Relaxed structures from a DFT study of a free-standing (100) film of 5 cation layers cut from body-centred tetragonal (P42/mnm) GaN; indexed on a 5.5 × 5.5 × 3.2 Å cell, bare

They can include metastable forms, forms that only their symmetry keeps from distorting, and reference structures, such as a clean host or a free molecule. Many lattices were held, and may come from another functional. Learned potentials proposed many of the starting structures, and made any amorphous part.

A film (10 Ga and 10 N atoms), relaxed in r2SCAN+rVV10:
20
Lattice="3.1876 0 0 0 5.4695 0 0 0 25.5" pbc="T T F"
N 1.562 4.517 7.011
Ga 1.562 0.846 7.23
N 3.155 1.774 7.639
Ga 3.156 3.752 7.625
Ga 3.155 1.82 9.684
N 3.155 3.749 9.681
N 1.561 1.014 10.373
Ga 1.561 4.503 10.406
Ga 1.561 1.006 12.368
N 1.561 4.507 12.4
N 3.155 1.772 13.102
Ga 3.155 3.741 13.134
Ga 3.156 1.77 15.096
N 3.156 3.751 15.129
N 1.562 1.016 15.82
Ga 1.562 4.557 15.818
Ga 1.563 1.021 17.876
N 1.563 4.512 17.862
Ga 3.157 3.584 18.271
N 3.157 1.785 18.489
